Relaxed structures: amorphous Ge44In18Te38

A learned potential made each cell by melting and quenching, and DFT then relaxed it at 0 K.

A cell of the glass, with its volume free (Ge44In18Te38), relaxed in r2SCAN+rVV10:
100
Lattice="14.2217 0 0 0 14.2217 0 0 0 14.2217" pbc="T T T"
Te 10.314 11.146 0.224
Te 6.327 10.541 0.338
Te 14.06 10.628 0.357
Ge 1.672 0.906 0.536
Te 13.304 3.245 0.713
Te 5.904 2.021 0.914
In 11.627 0.87 0.985
Te 11.428 7.274 1.431
In 0.68 7.633 1.364
Ge 12.483 12.549 1.537
Te 3.324 8.951 1.893
Ge 9.339 3.778 2.042
Ge 6.642 13.739 1.97
Ge 2.273 11.638 2.248
In 3.386 1.773 2.446
Ge 5.383 5.954 2.419
Ge 6.89 3.943 2.495
Te 7.614 7.654 2.571
Te 0.29 14.101 2.69
Te 2.349 4.591 2.879
Ge 10.088 1.612 3.006
Ge 10.923 5.318 3.18
In 13.557 4.395 3.496
Ge 11.633 11.443 3.61
Te 4.323 12.946 3.603
In 5.776 10.227 3.703
Ge 7.931 0.726 3.825
In 12.002 8.803 3.839
Te 8.961 11.48 3.798
Ge 9.045 6.344 4.448
Te 0.078 7.175 4.473
Ge 6.843 2.792 4.623
Te 0.905 10.786 4.611
In 3.049 8.23 4.791
Ge 11.242 1.878 5.191
Te 4.366 1.984 5.188
Ge 0.397 13.455 5.319
Te 13.756 2.455 5.611
Ge 2.846 4.272 5.609
Te 4.919 6.035 5.574
Ge 8.689 13.443 5.551
Ge 12.373 12.468 5.697
Te 9.923 8.421 5.896
Ge 8.03 4.561 5.973
Ge 3.253 10.849 6.084
Ge 10.836 14.098 6.562
Ge 10.089 3.438 6.681
Te 6.389 9.057 6.792
Te 6.594 12.995 7.097
Ge 1.94 12.837 7.224
In 13.667 8.065 7.434
Ge 12.548 10.705 7.395
Te 11.81 5.337 7.468
Te 2.3 8.794 7.776
Ge 5.405 6.951 8.139
Ge 7.419 5.395 8.229
Ge 9.72 6.885 8.176
Te 2.859 0.899 8.305
Ge 7.647 10.801 8.323
Te 5.339 3.317 8.497
Ge 10.203 10.673 8.541
Ge 14.215 12.11 8.639
Ge 9.499 2.185 8.721
Te 1.152 5.15 8.658
In 7.092 1.076 8.838
Ge 11.215 0.415 9.01
Ge 13.692 0.149 9.544
Te 4.203 11.74 9.583
Ge 1.015 2.432 9.72
Ge 10.206 8.628 10.031
Ge 13.046 5.495 10.063
In 3.435 6.246 10.062
In 1.583 10.494 10.11
Te 8.969 4.34 10.234
Te 9.922 12.655 10.279
Ge 6.425 10.813 10.529
Te 6.497 8.2 10.927
Te 12.697 9.026 10.919
In 3.664 0.041 11.103
Ge 4.867 4.102 11.07
Te 12.62 3.141 11.23
Te 6.522 0.416 11.502
Te 2.368 8.253 11.868
Te 2.706 2.774 12.044
In 11.917 11.509 12.129
Ge 8.813 8.826 12.181
Te 13.652 13.834 12.202
In 7.114 3.195 12.433
Ge 7.898 11.237 12.542
Ge 1.272 11.844 12.623
In 13.815 6.581 12.711
Te 10.035 0.878 12.878
Ge 11.711 4.693 13.245
In 4.744 8.536 13.467
Ge 9.294 4.138 13.809
Te 5.302 5.798 13.918
Te 3.274 13.054 13.92
In 2.169 5.219 13.951
Ge 8.545 13.214 14.039
In 8.771 6.817 14.154

A cell of the glass, with its volume free (Ge44In18Te38), relaxed in r2SCAN+rVV10:
100
Lattice="14.4068 0 0 0 14.4068 0 0 0 14.4068" pbc="T T T"
Te 0.349 4.208 0.251
Te 5.251 11.481 0.331
Te 8.909 10.253 0.475
Te 2.863 7.368 0.649
Ge 11.99 12.577 0.671
Ge 8.904 0.801 0.949
Ge 13.983 6.878 1.037
Ge 11.361 0.545 1.161
Te 11.245 6.631 1.246
Ge 0.06 12.425 1.254
Te 2.038 0.98 1.626
Te 8.263 3.26 1.599
In 11.371 3.674 1.942
Te 7.081 6.503 1.858
Te 14.117 9.879 1.868
Ge 7.345 11.628 2.036
Te 5.291 0.509 2.128
Ge 11.491 10.626 2.205
Ge 5.68 3.252 2.596
Ge 9.975 8.593 2.668
Ge 7.683 14.033 2.734
Ge 2.69 5.962 2.877
In 2.377 3.334 3.138
Ge 1.276 13.456 3.295
Ge 11.501 0.098 3.589
Te 3.979 11.171 3.713
Te 13.923 3.076 3.839
Te 0.269 6.498 3.773
Ge 6.308 7.867 3.91
Ge 6.432 10.334 3.94
Ge 13.829 0.469 4.138
Te 10.951 12.057 4.429
Ge 4.025 7.206 4.506
In 0.097 9.55 4.692
In 3.771 14.118 4.825
Ge 7.881 0.859 5
Te 11.794 8.178 5.032
Ge 2.734 9.244 4.954
Ge 6.526 3.091 5.111
Te 10.573 3.947 5.067
Ge 10.308 1.31 5.409
Ge 7.873 7.203 5.676
Te 2.592 2.783 6.04
Ge 8.231 4.75 5.952
Ge 7.402 10.964 6.148
In 9.518 9.238 6.346
In 12.831 5.869 6.609
In 13.586 11.368 6.607
Te 6.712 13.533 6.616
Ge 4.235 6.211 6.742
Te 13.919 14.371 6.72
In 14.175 3.301 6.926
Ge 4.845 3.825 6.915
Ge 3.279 9.652 7.277
Ge 6.216 7.496 7.477
Ge 11.555 0.979 7.595
Ge 5.663 9.898 7.608
In 3.227 14.231 7.89
Te 0.112 7.913 8.118
Te 1.795 11.518 8.246
Ge 2.711 7.431 8.266
Ge 8.599 4.817 8.451
Te 10.489 13.171 8.711
Te 10.811 8.77 8.845
Ge 12.309 11.074 9.026
Te 11.14 4.963 9.107
Ge 12.66 2.672 9.328
Ge 5.109 3.446 9.396
Ge 7.282 6.681 9.505
Te 7.677 2.648 9.625
In 7.503 13.947 9.722
Ge 5.594 10.705 9.938
Ge 3.216 1.881 10.067
Te 1.271 3.759 10.17
Te 0.088 14.034 10.196
Ge 8.737 8.426 10.494
Ge 5.313 5.625 10.6
Ge 0.955 8.925 10.56
Te 4.579 13.052 10.559
Ge 3.253 7.005 10.675
Te 8.031 10.984 10.864
In 11.756 13.94 11.182
In 14.274 11.297 11.26
Te 4.156 9.329 11.673
Te 11.364 2.154 12.014
In 11.618 5.473 12.404
In 1.448 5.701 12.378
Te 13.769 7.684 12.354
Te 11.672 11.528 12.661
In 1.043 0.24 12.827
Te 3.554 1.627 12.791
In 8.505 4.032 12.78
Te 9.45 7.601 12.789
Te 8.123 0.434 12.851
Te 5.452 4.876 13.102
Ge 6.671 9.483 13.269
In 5.492 13.97 13.305
Te 1.641 11.958 13.617
In 13.423 1.693 14.063
Ge 5.493 7.308 14.31

A cell of the glass, with its volume free (Ge44In18Te38), relaxed in r2SCAN+rVV10:
100
Lattice="14.3065 0 0 0 14.3065 0 0 0 14.3065" pbc="T T T"
Ge 10.152 6.971 0.036
In 11.607 10.453 0.115
In 13.475 13.836 0.167
Te 10.523 4.33 0.289
Ge 1.581 12.618 0.297
Te 12.663 7.877 0.455
Te 3.661 14.292 0.48
Ge 2.22 2.168 0.797
Te 6.42 6.947 0.942
Te 2.218 7.243 1.17
In 9.364 13.469 1.28
In 13.286 4.144 1.355
Ge 14.277 1.628 1.722
Ge 6.34 3.863 1.815
Ge 8.76 7.248 2.061
Te 12.244 12.123 2.229
Te 6.861 1.104 2.3
Ge 4.254 10.19 2.335
Ge 2.172 11.593 2.474
Te 3.639 3.551 2.577
Ge 0.372 6.075 2.702
Te 10.759 1.365 2.828
In 9.217 4.768 3.033
Ge 13.426 8.242 3.043
In 4.681 7.675 3.165
Ge 8.898 11.441 3.219
Te 6.09 11.862 3.336
Ge 0.243 10.418 3.59
Ge 9.148 8.921 3.786
Ge 0.735 0.887 3.947
In 4.545 1.087 3.91
Ge 2.623 13.568 3.975
In 8.394 2.375 4.491
Te 11.652 5.274 4.564
Ge 11.428 7.934 4.565
Ge 5.909 4.392 4.832
Ge 6.928 8.262 4.767
Ge 1.232 5.26 4.912
Ge 11.112 0.241 5.187
Te 1.925 8.962 5.263
Ge 13.491 13.766 5.26
Ge 1.208 2.852 5.409
Te 3.783 6.045 5.442
Ge 13.353 11.304 5.617
Te 9.568 12.293 5.698
Ge 5.702 12.242 6.005
Te 7.715 6.086 6.144
Ge 3.164 12.683 6.23
Ge 7.504 14.088 6.208
Te 5.378 2.336 6.515
Ge 6.436 9.89 6.558
Ge 13.337 2.6 6.67
Ge 1.321 11.085 6.67
Te 10.197 2.125 6.88
In 0.226 6.776 6.954
Te 12.035 8.281 7.131
Ge 2.793 2.585 7.269
In 10.751 5.422 7.667
Ge 2.417 0.169 7.763
Te 14.063 0.168 7.759
Te 4.526 8.771 8.063
Te 8.474 9.586 8.194
Te 13.589 4.359 8.641
In 8.195 13.755 8.843
In 6.94 7.002 8.852
Ge 2.317 4.407 9.038
Te 10.994 12.98 9.067
In 1.892 7.459 9.217
Te 0.909 10.47 9.217
In 11.482 1.659 9.932
Te 4.976 4.971 9.874
Ge 5.125 10.344 10.103
Ge 7.38 11.373 10.086
Ge 2.669 13.862 10.13
Te 4.67 1.271 10.374
Ge 2.927 11.446 10.646
Te 12.248 7.606 10.844
Ge 2.437 2.727 10.937
Te 8.435 1.326 11.047
Te 8.452 5.701 11.005
In 11.447 4.553 11.249
Te 0.649 0.727 11.307
Ge 3.636 6.804 11.382
Ge 10.531 12.043 11.413
Ge 8.95 10.083 11.618
Ge 9.846 7.707 11.888
Te 5.726 8.547 11.941
Te 12.942 11.536 12.235
In 0.652 7.219 12.378
Te 6.404 12.519 12.757
Ge 9.644 13.996 12.815
Te 14.218 4.321 12.876
In 5.752 0.96 12.98
Te 2.165 10.526 13.038
Te 11.724 1.246 13.058
Ge 2.473 3.706 13.198
Te 6.198 3.681 13.461
Ge 3.903 5.667 13.689
In 4.925 10.431 14.063
Te 8.812 10.3 14.268

A cell of the glass, with its volume free (Ge44In18Te38), relaxed in r2SCAN+rVV10:
100
Lattice="14.3435 0 0 0 14.3435 0 0 0 14.3435" pbc="T T T"
Ge 6.65 14.187 0.039
Te 11.705 1.433 0.101
Ge 12.343 12.087 0.426
In 1.659 6.949 0.451
Te 7.539 9.205 0.571
Ge 4.877 3.803 0.9
Ge 4.072 7.893 0.904
Ge 14.269 1.125 1.016
Ge 4.974 10.271 0.999
Te 0.674 11.751 1.148
Te 8.791 13.117 1.106
Ge 0.541 3.472 1.334
Te 3.027 0.312 1.384
Ge 5.433 1.474 1.445
Ge 8.284 5.998 1.364
In 12.739 5.094 1.633
Te 8.171 3.298 2.157
In 10.07 1.026 2.428
Te 14.046 7.521 2.435
Te 11.277 10.63 2.487
In 8.189 10.892 2.933
Ge 4.009 4.423 3.135
Ge 4.491 6.822 3.204
Ge 14.013 0.425 3.393
Ge 1.612 3.918 3.51
Te 5.333 10.877 3.582
Ge 0.648 12.497 3.756
Ge 5.175 0.964 3.893
Te 11.256 4.734 4.044
Te 8.803 7.984 4.003
In 3.4 13.175 4.012
Ge 11.735 0.021 4.194
Ge 0.651 6.017 4.428
Ge 6.675 6.539 4.518
Te 7.524 0.025 4.579
Ge 7.381 4.071 4.634
Ge 12.217 11.89 4.67
Ge 0.932 1.95 4.916
Ge 5.135 3.215 4.943
Ge 2.67 7.338 4.905
Te 2.196 9.856 5.089
In 11.352 2.158 5.638
Te 12.225 8.633 5.582
Te 9.46 11.53 5.556
Ge 12.97 5.658 5.996
Ge 8.921 3.109 6.392
Ge 9.684 8.885 6.411
Ge 5.85 7.071 6.798
In 2.725 1.467 6.884
Te 13.777 2.958 6.898
Ge 3.484 6.512 7.046
In 0.144 9.712 6.973
Ge 6.74 14.082 7.036
Te 4.183 13.324 7.087
Te 14.271 12.619 7.183
In 3.912 3.923 7.281
Te 6.011 9.706 7.331
Te 9.664 5.229 7.843
Ge 8.469 12.424 7.891
Te 7.259 2.043 8.187
Te 10.284 14.218 8.48
In 7.063 5.821 8.751
Te 14.236 6.063 8.815
In 8.603 9.893 9.014
In 12.12 12.18 9.031
Ge 3.044 7.672 9.156
Ge 0.739 8.528 9.255
Te 11.557 9.415 9.429
Ge 4.609 9.48 9.549
In 1.282 13.022 9.668
Te 1.777 1.445 9.797
Te 5.022 4.158 10.032
In 11.491 6.131 10.299
Ge 3.355 11.465 10.273
Te 12.023 3.032 10.561
Te 5.332 13.136 10.676
Te 7.99 7.59 10.754
Ge 1.104 4.983 11.008
Ge 3.411 6.045 11.014
Te 13.483 12.693 11.492
Ge 5.851 8.863 11.627
In 0.085 9.715 11.596
In 10.64 0.061 11.684
Ge 0.186 2.655 11.713
Te 9.135 11.439 11.657
Ge 10.487 9.052 11.96
Te 7.414 0.969 12.142
In 4.049 1.364 12.078
Te 7.988 3.82 12.152
Te 14.174 6.628 12.622
Te 2.742 10.376 12.576
Ge 6.88 10.778 12.86
In 10.717 3.662 13.003
Ge 4.894 6.962 12.97
Ge 5.053 12.418 13.456
Te 12.535 9.574 13.744
Ge 1.271 13.926 13.81
Ge 6.515 5.282 13.937
Te 2.497 4.114 13.981
Te 10.651 6.172 14.277

A cell of the glass, with its volume free (Ge44In18Te38), relaxed in r2SCAN+rVV10:
100
Lattice="14.3071 0 0 0 14.3071 0 0 0 14.3071" pbc="T T T"
Ge 11.171 0.342 0.217
Te 1.326 0.554 0.236
Ge 13.777 11.054 0.57
Ge 1.422 7.239 0.743
Te 1.275 4.517 0.77
In 5.401 8.838 0.984
Te 2.11 10.971 1.021
Ge 8.663 11.635 1.022
In 4.101 4.312 1.218
Te 7.816 1.129 1.52
Ge 7.359 7.048 1.503
Ge 10.193 9.806 1.663
Ge 6.314 11.24 1.704
Te 11.876 2.296 2.005
Ge 9.722 13.665 2.026
Ge 9.182 3.399 2.309
Te 3.509 7.326 2.539
Te 6.57 4.833 2.597
Te 13.755 7.566 2.651
In 12.483 10.273 2.857
Ge 1.416 0.567 3.043
Ge 8.983 8.117 3.01
Ge 2.782 12.683 3.021
Te 13.278 13.15 3.413
Te 3.932 2.184 3.567
Ge 5.279 12.46 3.554
In 6.313 0.662 3.872
Ge 11.194 0.546 4.023
Te 10.59 6.278 4.027
In 1.559 8.639 4.124
Te 0.828 4.46 4.511
Te 5.349 9.957 4.855
Ge 7.997 9.344 4.997
Te 8.843 11.814 4.982
In 8.924 4.005 5.143
Te 2.021 11.233 5.082
In 13.091 2.301 5.175
Te 5.02 6.173 5.524
Te 12.263 9.823 5.723
Te 8.268 0.983 5.887
Ge 13.837 12.19 6.04
In 2.644 2.881 6.19
Ge 4.464 13.506 6.361
Te 0.914 0.589 6.475
In 12.017 6.967 6.49
Ge 7.049 12.989 6.582
Ge 0.106 5.706 6.717
Ge 7.372 5.8 6.723
Te 1.447 8.027 6.942
Te 11.271 3.797 7.065
Ge 8.163 8.151 7.187
Te 11.354 13.219 7.39
Te 4.957 1.657 7.484
Ge 3.952 7.511 7.509
Ge 4.822 9.853 7.501
Ge 10.361 7.892 8.332
Te 1.511 4.398 8.578
Te 3.704 12.081 8.624
In 11.668 1.437 8.72
Ge 6.893 9.65 8.712
Ge 7.626 12.032 8.764
Te 6.293 4.633 8.93
In 14.275 12.107 8.954
In 0.102 1.87 9.075
Ge 10.013 12.036 9.289
Ge 4.552 6.48 9.689
Te 9.664 5.818 9.928
Ge 10.812 9.803 9.869
Te 13.821 7.458 9.971
Ge 4.853 1.295 10.151
Ge 5.805 13.119 10.15
Te 9.328 1.463 10.342
Ge 13.178 10.046 10.533
Ge 6.108 8.222 10.582
Te 2.223 0.765 10.736
In 12.086 5.836 11.412
Ge 2.746 5.913 11.436
Ge 8.222 7.453 11.534
Te 2.357 9.823 11.487
Te 13.188 13.511 11.545
In 10.292 13.296 11.592
Te 13.268 3.356 11.847
In 5.912 3.539 11.796
Ge 9.513 9.509 11.963
Ge 6.173 11.755 12.18
In 2.22 3.354 12.366
Ge 0.983 7.711 12.454
In 4.903 9.394 12.614
In 10.799 2.258 12.677
Ge 8.569 11.662 12.842
Ge 13.421 9.521 12.976
Te 4.869 6.006 13.144
Ge 2.651 12.639 13.237
Te 8.361 3.73 13.465
Ge 8.534 6.318 13.718
Te 4.503 2.048 13.802
Ge 11.109 9.014 13.775
Te 11.172 6.382 14.102
Te 5.223 13.038 14.297
Ge 13.37 13.461 14.281

A cell of the glass, with its volume free (Ge44In18Te38), relaxed in r2SCAN+rVV10:
100
Lattice="14.3299 0 0 0 14.3299 0 0 0 14.3299" pbc="T T T"
Te 0.187 0.855 0.23
Ge 0.83 11.681 0.216
Ge 5.765 2.27 0.259
Te 10.403 0.338 0.424
Ge 12.122 2.339 0.411
In 12.248 7.315 0.533
Te 7.333 11.694 0.452
Te 0.583 5.31 0.629
Ge 7.266 5.734 0.848
Te 3.384 11.113 0.947
Ge 12.94 12.862 1.049
Ge 4.33 0.457 1.069
Ge 8.156 7.914 1.508
In 2.822 6.719 1.569
Ge 6.216 9.524 1.583
Ge 6.282 3.815 2.046
Te 10.855 10.954 2.035
Ge 2.101 1.008 2.079
Ge 12.436 3.025 2.819
Ge 0.166 4.366 2.996
In 13.884 9.892 3.02
Te 4.086 4.736 3.274
Te 5.601 0.007 3.362
Te 12.043 7.271 3.53
Ge 2.108 2.958 3.596
Te 2.606 8.659 3.626
Ge 9.025 12.315 3.617
Ge 13.414 13.198 3.591
Ge 9.166 8.326 3.827
In 4.245 11.714 3.829
Te 1.7 13.521 3.99
Te 6.98 10.332 4.114
Ge 10.4 3.462 4.248
In 7.773 3.616 4.189
Ge 12.936 1.138 4.347
Ge 14.177 6.098 4.653
Te 7.436 6.459 4.765
Te 10.392 0.897 5.061
Te 10.346 10.924 5.586
In 5.059 8.38 5.699
Ge 1.736 7.251 5.753
Ge 12.575 12.257 5.804
In 4.795 0.899 6.049
Ge 2.423 2.352 6.015
Te 0.134 10.483 6.102
Ge 14.252 2.042 6.323
Ge 13.539 4.406 6.316
Ge 11.119 4.309 6.491
Te 6.624 3.026 6.711
In 2.757 4.92 6.737
Te 6.999 13.421 6.835
Te 3.728 11.107 6.881
Te 10.892 6.803 7.289
In 1.54 13.186 7.37
In 8.048 6.558 7.546
In 0.263 8.188 7.986
Ge 12.476 13.337 8.077
In 8.676 0.947 8.202
Ge 12.857 1.42 8.319
Ge 10.689 2.656 8.263
Te 7.813 9.382 8.31
Ge 3.987 8.412 8.448
Te 0.302 5.259 8.556
In 5.514 12.173 8.879
Te 10.082 12.822 8.898
Te 4.315 5.703 9.057
Ge 3.603 2.642 9.462
Ge 6.96 5.118 9.55
Te 12.43 9.416 9.573
In 14.092 11.9 9.737
Te 3.602 14.201 9.704
Ge 5.896 8.686 10.044
In 11.01 6.635 10.203
Te 1.99 8.909 10.152
Ge 5.953 2.95 10.486
Te 10.1 3.824 10.526
Te 14.023 1.554 10.646
Ge 8.965 10.233 10.815
Te 7.5 0.905 11
Ge 7.044 6.86 11.297
Te 6.255 10.946 11.388
In 1.991 6.151 11.456
Ge 9.202 7.88 11.699
Te 2.599 3.124 11.999
Te 13.144 6.165 12.035
Te 1.822 11.837 11.98
Ge 9.803 12.533 11.954
In 12.456 3.384 12.151
Te 12.527 12.486 12.181
Ge 2.861 14.264 12.328
Ge 12.222 9.814 12.358
Ge 5.097 3.684 12.694
Ge 5.822 5.998 13.214
Te 3.877 7.703 13.484
In 8.264 1.88 13.715
Ge 4.717 12.982 13.758
Te 0.111 9.153 13.906
Ge 9.702 10.777 13.949
Ge 9.776 8.306 14.046
Te 9.364 4.516 14.134
